Relaxed structures from a DFT study of interstitial H near the interface of amorphous HfO2 on amorphous InGaZnO4

They can include metastable forms and reference structures, such as a clean host or a free molecule. Learned potentials proposed many of the starting structures, and made any amorphous part.

A periodic cell (Ga20HHf40In20O160Zn20, net moment 1 μB), relaxed in r2SCAN:
261
Lattice="11 0 0 0 11 0 0 0 26.3517" pbc="T T T"
O 7.921 1.131 0.042
O 6.191 8.28 0.051
In 1.772 9.321 0.245
O 5.246 0.029 0.438
O 4.375 5.704 0.422
Ga 0.827 4.342 0.684
O 3.506 8.287 0.674
O 10.298 5.562 0.787
Zn 5.254 2.008 1.002
In 9.633 2.091 0.953
O 0.287 7.915 1.116
O 7.593 9.819 1.522
O 7.178 5.427 1.697
Zn 6.97 7.521 1.723
O 0.76 10.274 1.838
In 1.884 1.037 1.93
O 0.706 2.816 1.937
In 4.86 9.598 1.874
In 9.686 9.586 1.873
O 1.818 5.359 1.952
Zn 7.292 0.631 2.099
O 3.659 2.155 2.173
Ga 9 5.504 2.201
In 3.665 6.585 2.213
O 8.819 7.48 2.266
O 6.628 2.429 2.359
Ga 0.703 6.781 2.525
O 9.297 0.783 2.642
O 9.226 3.646 2.638
O 5.351 7.777 2.822
O 3.204 10.464 2.842
Zn 2.974 3.784 2.885
Zn 6.222 4.213 2.975
O 2.041 7.837 3.134
O 4.506 4.902 3.443
O 5.84 10.893 3.41
O 10.454 5.928 3.601
Ga 1.616 9.621 3.597
Zn 4.227 0.971 3.733
In 0.105 3.835 3.784
Zn 8.167 2.482 3.911
O 10.371 9.279 3.921
O 1.22 0.628 4.092
O 7.656 6.024 4.525
In 9.133 7.61 4.521
In 10.194 0.367 4.624
O 1.996 4.013 4.551
In 5.774 7.232 4.817
Ga 6.834 10.415 4.858
O 6.75 3.327 5.006
O 3.661 6.808 4.981
O 7.31 8.69 4.955
O 8.162 0.725 5.219
O 10.178 2.646 5.194
O 3.723 1.771 5.397
O 2.07 9.442 5.445
In 3.653 4.787 5.571
Ga 7.269 4.849 5.898
In 2.019 0.641 6.106
Zn 5.408 2.209 6.087
Ga 2.993 8.013 6.149
O 5.965 0.117 6.337
O 5.643 5.623 6.343
O 9.928 7.535 6.473
O 10.964 10.756 6.512
O 4.769 8.481 6.708
Zn 0.39 8.817 6.802
Ga 10.625 3.079 6.946
Ga 7.73 1.007 7.096
O 0.082 4.792 7.418
O 8.346 4.915 7.392
O 1.825 7.462 7.44
Ga 4.876 10.155 7.48
O 0.99 1.946 7.616
O 3.27 4.503 7.602
Ga 9.769 6.12 7.593
O 6.459 2.284 7.699
O 3.139 10.732 7.715
O 9.186 2.191 7.77
Zn 5.551 6.975 7.757
Zn 1.741 5.628 8.111
O 8.455 10.61 8.058
In 10.39 0.421 8.461
O 7.202 7.281 8.7
In 7.791 3.498 8.927
O 0.584 9.561 8.853
O 5.742 10.422 9.057
Zn 2.016 2.292 9.177
Ga 4.192 4.538 9.282
O 4.505 6.45 9.28
O 10.265 6.689 9.338
In 7.565 9.207 9.268
Ga 2.371 10.007 9.264
Zn 5.492 1.403 9.441
O 3.928 2.676 9.565
O 6.086 4.487 10.038
O 3.639 8.91 10.002
O 2.397 5.401 10.135
Ga 10.896 8.349 10.084
O 2.153 0.475 10.301
O 7.165 1.98 10.27
O 10.072 0.956 10.434
O 9.021 3.982 10.587
In 6.332 6.602 10.566
Ga 3.148 7.15 10.554
O 9.271 9.045 10.62
Ga 9.634 5.703 10.784
O 1.334 2.758 10.969
O 1.391 7.91 11.088
O 6.486 8.778 11.109
Ga 4.916 9.852 11.098
In 8.266 0.633 11.344
O 5.079 0.676 11.327
Zn 0.636 0.621 11.562
In 3.394 1.832 11.581
O 8.184 6.435 11.636
Zn 6.742 3.339 11.703
Ga 1.702 4.413 11.655
O 10.992 5.218 11.925
O 4.545 6.753 11.903
O 3.498 3.91 12.156
In 9.844 3.219 12.432
In 8.567 8.441 12.558
O 0.293 9.963 12.576
O 4.211 9.414 12.772
O 7.909 2.161 12.884
Ga 4.466 5.222 12.888
Ga 1.05 8.331 12.968
O 8.096 10.506 13.044
O 10.767 1.564 13.219
O 6.195 4.53 13.166
O 2.653 1.015 13.342
O 10.385 7.49 13.38
Zn 5.496 8.224 13.443
O 2.003 6.692 13.455
O 1.183 3.925 13.601
Zn 7.77 5.794 13.717
O 7.199 7.617 13.852
Zn 10.231 10.719 13.929
O 9.377 4.591 13.999
Hf 0.211 5.721 14.128
Zn 3.28 10.316 14.149
Hf 1.425 2.125 14.453
Hf 7.423 0.974 14.616
O 4.251 5.504 14.722
O 1.848 8.855 14.747
O 5.656 2.257 15.053
Hf 2.984 7.122 15.26
O 4.699 8.209 15.295
Hf 5.679 4.235 15.378
O 8.964 10.882 15.403
O 0.675 0.32 15.527
O 8.433 2.364 15.71
O 7.337 5.225 15.724
O 6.086 10.837 15.712
O 2.877 2.611 15.846
O 1.641 5.647 15.834
O 0.096 2.801 15.933
O 10.19 6.014 15.922
O 3.364 10.719 16.062
Hf 9.19 4.264 16.208
Hf 4.521 1.268 16.505
Hf 10.009 1.159 16.562
Hf 5.821 9.046 16.735
Hf 1.31 9.735 16.694
O 7.514 8.088 16.89
O 2.402 7.845 17.136
O 10.807 8.265 17.118
O 5.365 4.261 17.313
Hf 0.603 6.414 17.439
Hf 1.761 3.347 17.469
O 10.886 4.336 17.656
O 10.465 10.603 17.831
O 5.085 7.401 17.88
O 5.85 1.466 18.025
O 8.309 4.609 17.992
Hf 6.732 6.097 18.09
Hf 9.035 8.769 18.097
O 9.334 2.007 18.279
O 3.469 2.269 18.257
O 2.247 10.252 18.345
O 5.099 9.912 18.511
O 1.032 1.962 18.649
O 2.115 5.139 18.553
O 7.962 10.414 18.563
Hf 3.536 8.491 18.982
Hf 5.214 3.216 19.126
O 8.113 7.18 19.14
Hf 9.823 3.814 19.311
O 10.589 6.11 19.309
Hf 9.642 0.458 19.613
Hf 6.297 0.235 19.725
Hf 2.562 0.837 19.654
O 5.83 5.286 19.653
O 1.654 7.766 19.682
O 9.963 8.843 19.975
O 6.852 2.533 20.141
O 4.568 1.272 20.365
Hf 1.377 5.751 20.367
O 0.475 0.157 20.604
O 8.693 4.829 20.627
O 4.252 7.587 20.628
O 2.979 9.918 20.61
O 9.688 2.22 20.729
O 0.447 4.01 20.723
O 4.139 3.823 20.758
O 8.094 0.193 20.917
Hf 9.257 6.782 20.851
Hf 0.793 9.115 21.024
O 2.273 1.96 21.373
O 5.969 9.919 21.417
Hf 4.648 5.709 21.537
Hf 7.53 3.542 21.71
Hf 0.381 2.196 21.842
O 0.144 7.004 21.751
O 7.866 7.845 21.824
O 2.536 5.935 21.982
O 6.488 5.213 22.221
Hf 4.178 9.219 22.23
Hf 4.126 2.329 22.298
Hf 7.895 9.797 22.383
O 2.062 8.679 22.601
O 10.054 9.531 22.572
O 4.032 0.217 22.829
O 6.167 2.454 22.869
O 8.869 5.683 23.051
O 5.066 7.372 23.05
O 8.772 2.822 23.174
O 4.134 4.28 23.182
O 0.608 0.793 23.445
Hf 1.506 6.957 23.444
O 0.466 3.366 23.489
Hf 7.152 6.75 23.484
O 8.517 0.119 24.024
O 7.178 8.833 24.069
O 3.277 2.119 24.289
Hf 9.755 4.314 24.255
Hf 10.396 10.405 24.376
O 3.985 9.256 24.501
O 6.124 0.377 24.563
Hf 7.341 2.034 24.555
O 0.017 6.035 24.589
O 2.936 6.337 24.694
Hf 4.138 0.235 24.852
O 5.871 5.824 24.857
O 0.625 8.622 24.905
Hf 1.226 2.024 25
Hf 3.97 4.34 25.145
Hf 4.575 7.406 25.329
O 8.17 3.767 25.426
O 8.256 6.771 25.423
O 5.548 3.079 25.748
Hf 7.256 10.077 25.78
O 10.842 0.759 25.926
O 10.705 3.286 25.888
H 7.563 7.322 25.864
Hf 10.198 7.31 25.908
O 9.314 9.289 25.936
O 2.216 3.702 25.97
O 2.42 0.386 26.11
Zn 6.726 4.771 26.292

A periodic cell (Ga20HHf40In20O160Zn20, charge +1), relaxed in r2SCAN:
261
Lattice="11 0 0 0 11 0 0 0 26.3517" pbc="T T T"
O 7.919 1.131 0.056
O 6.179 8.292 0.068
In 1.769 9.328 0.241
O 4.379 5.706 0.436
O 5.252 0.038 0.451
Ga 0.834 4.345 0.685
O 3.497 8.288 0.682
O 10.315 5.575 0.807
In 9.634 2.092 0.946
Zn 5.251 2.011 1
O 0.272 7.932 1.125
O 7.606 9.813 1.531
O 7.178 5.424 1.701
Zn 6.97 7.52 1.722
O 0.764 10.28 1.85
In 1.891 1.04 1.922
O 0.716 2.821 1.947
In 4.861 9.592 1.867
In 9.691 9.584 1.872
O 1.82 5.359 1.963
Zn 7.286 0.629 2.084
O 3.661 2.159 2.182
Ga 9 5.503 2.205
In 3.658 6.592 2.213
O 8.811 7.472 2.292
O 6.617 2.426 2.378
Ga 0.692 6.779 2.518
O 9.227 3.649 2.643
O 9.29 0.803 2.654
O 5.349 7.773 2.827
O 3.21 10.466 2.845
Zn 2.968 3.788 2.88
Zn 6.211 4.216 2.961
O 2.029 7.834 3.139
O 5.845 10.887 3.412
O 4.504 4.895 3.464
O 10.458 5.925 3.613
Ga 1.624 9.623 3.59
Zn 4.236 0.971 3.728
In 0.106 3.837 3.782
Zn 8.156 2.472 3.89
O 10.358 9.286 3.926
O 1.226 0.635 4.098
O 7.652 6.02 4.542
In 9.129 7.609 4.521
In 10.198 0.373 4.618
O 1.996 4.008 4.556
In 5.777 7.225 4.814
Ga 6.84 10.409 4.854
O 6.757 3.313 5.02
O 3.665 6.819 4.973
O 7.305 8.683 4.969
O 8.169 0.715 5.226
O 10.187 2.648 5.195
O 3.735 1.771 5.398
O 2.073 9.447 5.441
In 3.637 4.806 5.565
Ga 7.262 4.84 5.905
In 2.026 0.639 6.1
Zn 5.423 2.188 6.083
Ga 2.994 8.02 6.143
O 5.97 0.111 6.334
O 5.633 5.613 6.34
O 9.925 7.527 6.47
O 10.966 10.753 6.505
O 4.769 8.478 6.708
Zn 0.388 8.812 6.793
Ga 10.63 3.073 6.945
Ga 7.736 0.997 7.096
O 0.079 4.786 7.421
O 8.345 4.906 7.394
O 1.821 7.452 7.421
Ga 4.879 10.151 7.477
O 0.999 1.942 7.604
O 3.27 4.503 7.587
Ga 9.766 6.114 7.592
O 6.468 2.276 7.699
O 3.141 10.728 7.706
O 9.193 2.182 7.767
Zn 5.547 6.969 7.753
Zn 1.738 5.627 8.114
O 8.458 10.602 8.059
In 10.396 0.408 8.45
O 7.198 7.277 8.69
O 0.587 9.552 8.839
In 7.8 3.484 8.93
O 5.75 10.423 9.047
Zn 2.017 2.288 9.169
Ga 4.193 4.535 9.274
O 4.504 6.441 9.272
O 10.26 6.691 9.331
In 7.56 9.2 9.262
Ga 2.372 10.004 9.258
Zn 5.497 1.402 9.445
O 3.932 2.678 9.549
O 6.096 4.481 10.021
O 3.642 8.907 9.988
O 2.39 5.403 10.117
Ga 10.893 8.351 10.08
O 2.148 0.476 10.284
O 7.175 1.966 10.27
O 10.091 0.945 10.414
Ga 3.147 7.149 10.548
O 9.024 3.98 10.583
In 6.33 6.599 10.563
O 9.268 9.05 10.606
Ga 9.631 5.704 10.781
O 1.342 2.763 10.953
O 1.391 7.914 11.075
O 6.481 8.778 11.091
Ga 4.914 9.85 11.096
O 5.061 0.676 11.31
In 8.306 0.654 11.356
Zn 0.646 0.619 11.564
In 3.388 1.84 11.575
Ga 1.7 4.417 11.648
O 8.182 6.443 11.622
Zn 6.753 3.343 11.701
O 10.992 5.222 11.915
O 4.542 6.752 11.887
O 3.497 3.92 12.138
In 9.855 3.236 12.447
In 8.571 8.449 12.553
O 0.276 9.954 12.559
O 4.21 9.414 12.767
O 7.921 2.174 12.88
Ga 4.464 5.227 12.886
Ga 1.05 8.331 12.963
O 8.072 10.508 13.024
O 10.767 1.561 13.198
O 6.194 4.537 13.152
O 2.639 1.012 13.325
O 2.004 6.692 13.442
O 10.382 7.49 13.367
Zn 5.5 8.239 13.453
O 1.172 3.921 13.588
Zn 7.765 5.8 13.723
O 7.202 7.623 13.839
Zn 10.258 10.718 13.943
O 9.375 4.603 13.996
Hf 0.212 5.727 14.129
Zn 3.279 10.319 14.147
Hf 1.425 2.124 14.456
Hf 7.42 0.975 14.612
O 4.252 5.51 14.715
O 1.846 8.858 14.736
O 5.653 2.26 15.047
Hf 2.984 7.129 15.255
O 4.7 8.215 15.295
Hf 5.675 4.237 15.379
O 8.964 10.883 15.386
O 0.67 0.319 15.515
O 8.427 2.365 15.707
O 7.335 5.225 15.716
O 6.087 10.841 15.71
O 2.874 2.615 15.839
O 1.639 5.655 15.823
O 0.089 2.8 15.924
O 10.189 6.016 15.92
O 3.359 10.727 16.056
Hf 9.188 4.265 16.209
Hf 4.524 1.27 16.505
Hf 10.002 1.161 16.559
Hf 5.823 9.049 16.74
Hf 1.31 9.737 16.696
O 7.516 8.09 16.888
O 2.402 7.85 17.13
O 10.808 8.267 17.117
O 5.364 4.263 17.312
Hf 0.603 6.415 17.436
Hf 1.762 3.347 17.471
O 10.886 4.335 17.652
O 10.466 10.605 17.825
O 5.085 7.404 17.88
O 5.852 1.468 18.025
O 8.308 4.614 17.991
Hf 6.731 6.1 18.094
Hf 9.036 8.771 18.096
O 9.335 2.011 18.275
O 3.47 2.269 18.253
O 2.248 10.253 18.344
O 2.114 5.14 18.549
O 5.098 9.915 18.513
O 1.034 1.962 18.649
O 7.964 10.417 18.561
Hf 3.537 8.492 18.983
Hf 5.214 3.216 19.127
O 8.112 7.184 19.141
Hf 9.823 3.818 19.312
O 10.59 6.109 19.307
Hf 9.643 0.461 19.612
Hf 6.298 0.238 19.726
Hf 2.564 0.838 19.654
O 5.83 5.287 19.654
O 1.657 7.765 19.681
O 9.966 8.842 19.975
O 6.851 2.534 20.144
O 4.568 1.274 20.366
Hf 1.378 5.75 20.365
O 0.474 0.159 20.606
O 8.695 4.834 20.631
O 4.255 7.59 20.631
O 2.977 9.919 20.612
O 9.687 2.223 20.727
O 0.449 4.009 20.723
O 4.14 3.824 20.76
Hf 9.258 6.789 20.846
O 8.097 0.19 20.917
Hf 0.796 9.115 21.023
O 2.275 1.96 21.375
O 5.97 9.921 21.422
Hf 4.649 5.71 21.537
Hf 7.531 3.545 21.711
Hf 0.382 2.195 21.84
O 0.145 7.004 21.752
O 7.867 7.846 21.83
O 2.537 5.933 21.983
O 6.487 5.215 22.224
Hf 4.177 9.219 22.23
Hf 4.126 2.331 22.298
Hf 7.891 9.799 22.385
O 2.063 8.677 22.604
O 10.051 9.532 22.578
O 4.033 0.219 22.834
O 6.169 2.455 22.876
O 8.865 5.68 23.065
O 5.063 7.375 23.058
O 8.773 2.822 23.175
O 4.135 4.28 23.185
Hf 1.51 6.953 23.44
O 0.61 0.793 23.45
O 0.469 3.364 23.493
Hf 7.152 6.75 23.486
O 8.516 0.123 24.033
O 7.178 8.831 24.079
O 3.278 2.121 24.295
Hf 9.758 4.311 24.254
Hf 10.397 10.407 24.373
O 3.981 9.259 24.511
O 6.126 0.376 24.571
Hf 7.344 2.033 24.553
O 0.022 6.033 24.595
O 2.936 6.336 24.703
Hf 4.141 0.237 24.852
O 5.871 5.827 24.865
O 0.626 8.625 24.909
Hf 1.229 2.029 24.998
Hf 3.974 4.342 25.146
Hf 4.572 7.409 25.328
O 8.181 3.757 25.439
O 8.257 6.77 25.438
O 5.551 3.084 25.756
Hf 7.26 10.075 25.782
O 10.847 0.764 25.935
O 10.712 3.294 25.897
H 7.566 7.326 25.872
Hf 10.202 7.312 25.903
O 9.317 9.291 25.94
O 2.224 3.7 25.981
O 2.425 0.388 26.122
Zn 6.734 4.772 26.288

A periodic cell (Ga20HHf40In20O160Zn20, net moment 1 μB), relaxed in r2SCAN:
261
Lattice="11 0 0 0 11 0 0 0 26.3517" pbc="T T T"
O 6.151 8.238 0.036
O 7.88 1 0.058
In 1.754 9.294 0.224
O 5.225 0 0.433
O 4.317 5.696 0.412
Ga 0.874 4.299 0.729
O 10.293 5.501 0.733
O 3.483 8.27 0.682
In 9.519 2.115 0.916
Zn 5.248 1.976 1.012
O 0.294 7.871 1.088
O 7.564 9.738 1.538
O 7.17 5.399 1.681
Zn 6.971 7.511 1.719
In 9.679 9.58 1.849
O 0.758 10.245 1.826
In 1.874 1.015 1.937
In 4.841 9.569 1.871
O 0.779 2.829 2.009
O 1.815 5.359 1.976
Zn 7.276 0.571 2.094
O 3.667 2.12 2.187
Ga 9.001 5.474 2.167
In 3.656 6.558 2.227
O 8.835 7.441 2.226
O 6.658 2.405 2.339
Ga 0.699 6.779 2.526
O 9.287 0.763 2.608
O 9.234 3.623 2.625
O 5.346 7.75 2.815
Zn 2.954 3.732 2.921
O 3.196 10.44 2.85
Zn 6.207 4.188 2.952
O 2.031 7.825 3.15
O 4.495 4.869 3.441
O 5.833 10.869 3.409
O 10.446 5.909 3.582
Ga 1.605 9.605 3.597
Zn 4.219 0.938 3.743
In 0.105 3.834 3.802
Zn 8.149 2.466 3.887
O 10.358 9.267 3.901
O 1.213 0.604 4.085
O 7.653 6.016 4.516
In 9.133 7.593 4.499
In 10.185 0.36 4.604
O 1.992 4.009 4.59
In 5.78 7.225 4.812
O 7.315 8.68 4.945
Ga 6.834 10.403 4.856
O 6.743 3.317 4.997
O 3.669 6.803 4.974
O 8.159 0.722 5.203
O 10.18 2.632 5.195
O 3.719 1.752 5.399
O 2.058 9.429 5.45
In 3.659 4.786 5.577
Ga 7.27 4.838 5.887
In 2.01 0.631 6.102
Zn 5.404 2.2 6.083
Ga 2.996 8.005 6.145
O 5.971 0.113 6.333
O 5.648 5.617 6.342
O 9.938 7.526 6.449
O 10.955 10.757 6.498
O 4.772 8.48 6.702
Zn 0.392 8.816 6.786
Ga 10.634 3.073 6.942
Ga 7.737 1.01 7.083
O 0.087 4.786 7.416
O 8.351 4.915 7.38
O 1.829 7.456 7.438
Ga 4.876 10.154 7.476
O 0.994 1.938 7.618
O 3.277 4.503 7.608
Ga 9.777 6.118 7.577
O 6.466 2.286 7.692
Zn 5.563 6.977 7.75
O 3.141 10.734 7.707
O 9.19 2.191 7.765
O 8.46 10.612 8.044
Zn 1.744 5.626 8.111
In 10.394 0.421 8.455
O 7.214 7.291 8.69
O 0.591 9.568 8.838
In 7.806 3.501 8.92
O 5.747 10.428 9.051
Zn 2.036 2.293 9.166
Ga 4.206 4.544 9.282
O 4.523 6.452 9.278
O 10.28 6.696 9.32
In 7.576 9.216 9.263
Ga 2.375 10.011 9.258
Zn 5.513 1.413 9.43
O 3.946 2.681 9.556
O 6.104 4.492 10.039
O 3.654 8.914 9.977
O 2.406 5.416 10.133
Ga 10.906 8.354 10.069
O 2.172 0.478 10.3
O 7.184 1.987 10.268
O 10.082 0.964 10.428
Ga 3.161 7.162 10.542
O 9.044 3.987 10.575
In 6.355 6.611 10.556
O 9.286 9.057 10.614
Ga 9.654 5.709 10.767
O 1.361 2.764 10.962
O 1.403 7.935 11.076
O 6.498 8.794 11.101
Ga 4.927 9.871 11.069
In 8.28 0.64 11.349
O 5.105 0.692 11.317
Zn 0.65 0.651 11.553
In 3.417 1.84 11.572
Ga 1.722 4.422 11.65
O 8.209 6.447 11.617
Zn 6.754 3.347 11.697
O 0.005 5.229 11.919
O 4.563 6.767 11.894
O 3.53 3.925 12.13
In 9.854 3.241 12.433
In 8.592 8.46 12.557
O 0.316 9.999 12.579
O 4.208 9.434 12.737
O 7.933 2.182 12.884
Ga 4.489 5.233 12.877
Ga 1.071 8.368 12.957
O 8.147 10.529 13.066
O 10.808 1.604 13.222
O 6.218 4.544 13.166
O 2.708 1.051 13.357
O 2.015 6.73 13.444
O 10.408 7.517 13.375
Zn 5.5 8.227 13.379
O 1.232 3.965 13.587
Zn 7.793 5.809 13.698
O 7.2 7.618 13.805
Zn 10.266 10.762 13.938
O 9.394 4.617 14.004
Hf 0.228 5.745 14.118
Zn 3.333 10.346 14.148
Hf 1.473 2.168 14.45
Hf 7.476 1.016 14.633
O 4.261 5.527 14.708
O 1.883 8.9 14.737
O 5.702 2.305 15.068
Hf 3.002 7.151 15.237
O 4.708 8.242 15.233
Hf 5.698 4.273 15.371
O 9.024 10.936 15.431
O 0.732 0.373 15.535
O 8.483 2.412 15.724
O 7.345 5.279 15.738
O 6.122 10.91 15.708
O 1.656 5.674 15.815
O 2.92 2.652 15.857
O 0.152 2.857 15.922
O 10.208 6.047 15.921
O 3.452 10.744 16.072
Hf 9.203 4.313 16.229
Hf 4.564 1.33 16.53
Hf 10.071 1.227 16.586
O 7.55 8.331 16.698
Hf 5.788 9.117 16.674
Hf 1.348 9.774 16.673
O 2.435 7.87 17.121
O 10.849 8.319 17.05
O 5.399 4.273 17.315
Hf 0.629 6.457 17.412
Hf 1.78 3.374 17.477
O 10.876 4.331 17.683
O 5.117 7.439 17.825
O 10.481 10.642 17.824
Hf 9.036 8.898 17.927
O 8.297 4.635 18.011
O 5.899 1.495 18.067
Hf 6.662 6.083 18.06
O 9.348 2.032 18.305
O 3.507 2.292 18.276
O 2.278 10.269 18.337
O 2.117 5.181 18.541
O 5.114 9.923 18.523
O 1.07 1.93 18.589
O 7.977 10.494 18.551
O 8.09 7.292 18.954
Hf 3.53 8.516 18.974
Hf 5.284 3.244 19.178
O 10.601 6.155 19.227
Hf 9.768 3.845 19.339
Hf 9.626 0.478 19.635
Hf 2.588 0.866 19.641
O 5.773 5.356 19.62
Hf 6.293 0.19 19.725
O 1.645 7.802 19.659
O 9.949 8.91 19.895
O 6.934 2.755 20.22
Hf 1.335 5.771 20.35
O 4.64 1.304 20.39
O 0.482 0.187 20.595
Hf 9.255 6.963 20.608
O 4.225 7.601 20.62
O 2.986 9.941 20.606
O 0.456 4.011 20.689
O 8.745 4.969 20.68
O 9.696 2.242 20.764
O 4.128 3.833 20.755
O 8.071 0.185 20.93
Hf 0.794 9.149 21.006
O 2.299 1.963 21.369
O 5.975 9.856 21.413
Hf 4.572 5.721 21.522
O 0.084 7.03 21.691
Hf 0.404 2.197 21.851
Hf 7.618 3.684 21.866
O 7.935 7.768 21.873
O 2.477 5.943 21.973
O 6.396 5.271 22.159
Hf 4.158 9.215 22.238
Hf 4.161 2.341 22.303
Hf 7.894 9.758 22.388
O 10.057 9.544 22.526
O 2.034 8.678 22.579
O 4.052 0.208 22.823
O 6.199 2.518 22.926
O 5.012 7.36 23.075
O 4.088 4.279 23.18
O 8.819 2.707 23.28
O 8.563 5.304 23.271
O 0.624 0.766 23.439
Hf 1.44 6.96 23.428
O 0.49 3.341 23.518
Hf 7.085 6.704 23.493
O 8.501 0.053 24.025
O 7.161 8.789 24.057
O 3.299 2.098 24.292
Hf 9.779 4.196 24.373
Hf 10.394 10.382 24.363
O 6.118 0.314 24.54
O 10.896 6.037 24.495
O 3.93 9.241 24.509
Hf 7.346 1.948 24.571
O 2.858 6.341 24.687
Hf 4.136 0.212 24.852
O 5.827 5.76 24.866
O 0.594 8.593 24.885
Hf 1.25 1.969 25.016
Hf 3.981 4.302 25.15
Hf 4.514 7.37 25.335
O 8.208 6.734 25.45
O 8.254 3.559 25.648
O 5.55 3.048 25.762
Hf 7.236 10.009 25.779
O 10.815 0.714 25.906
H 7.516 7.3 25.874
Hf 10.158 7.273 25.904
O 9.296 9.248 25.934
O 10.785 3.205 25.956
O 2.245 3.66 25.994
O 2.406 0.37 26.109
Zn 6.77 4.714 26.266
